Lu3S4 (C2/m)

Lu3S4 was built from Sc3S4 (C2/m; itself a constructed crystal) by replacing Sc by Lu.

How was it computed?
We optimised the atoms and lattice with plane-wave r2SCAN in VASP, keeping the symmetry. For comparison we relaxed it with PBEsol (VASP) and the machine-learned potential PET-OMat-S.

Computing times, on virtual CPUs of a shared AMD EPYC server
Method | k-points | One run
r2SCAN (VASP) | 11×11×6 | not given
r2SCAN (GPAW) | 11×11×6 | 20 min on 8 CPUs
PBEsol (VASP) | 11×11×6 | not given
MGGAC (VASP) | 11×11×6 | not given
PET-OMat-S | n/a | under 1 s on 1 CPU
One run is the wall time to compute the 7-atom cell from scratch, at fixed geometry with those k-points, plus any analysis of its bands, orbitals and charges, which differs between methods.

The formation energy's elemental references include the S8 molecule. The density of states is a broadened average over interpolated bands, and can be 20% or more from the value at the Fermi level itself.

Where are the atoms?
Monoclinic, C2/m (No. 12), with a = 12.621 Å, b = 3.823 Å, c = 6.658 Å, β = 101.4°
S 4i (0.1308, 0, 0.364), 4i (0.3755, 0, 0.120)
Lu 2a (0, 0, 0), 4i (0.2434, 0, 0.742)

What does the calculation predict?
Formation energy (eV/atom): r2SCAN gives −2.300, PBEsol gives −2.063, PET-OMat-S gives −2.056
Volume per atom (Å³): r2SCAN gives 22.49, PBEsol gives 21.63, PET-OMat-S gives 22.62
Bulk modulus (GPa): PET-OMat-S gives 60
Density of states at E_F (states/eV per atom): r2SCAN gives 0.23, PBEsol gives 0.23

It has no band gap in r2SCAN, and the states at the Fermi level are mainly Lu d.

What is known of its stability?
At 0 K, PET-OMat-S finds no imaginary vibration in a supercell of 56 atoms.